Relaxed crystal structures

Sc3Ti5N8 (R-3m), relaxed in PBEsol:
{"group": "R-3m", "cell": {"a": 6.06, "c": 14.901}, "sites": [["Sc", "9d", 0.5, 0, 0.5], ["Ti", "3a", 0, 0, 0], ["Ti", "3b", 0, 0, 0.5], ["Ti", "9e", 0.5, 0, 0], ["N", "6c", 0, 0, 0.2547], ["N", "18h", 0.1638, 0.8362, 0.5862]]}
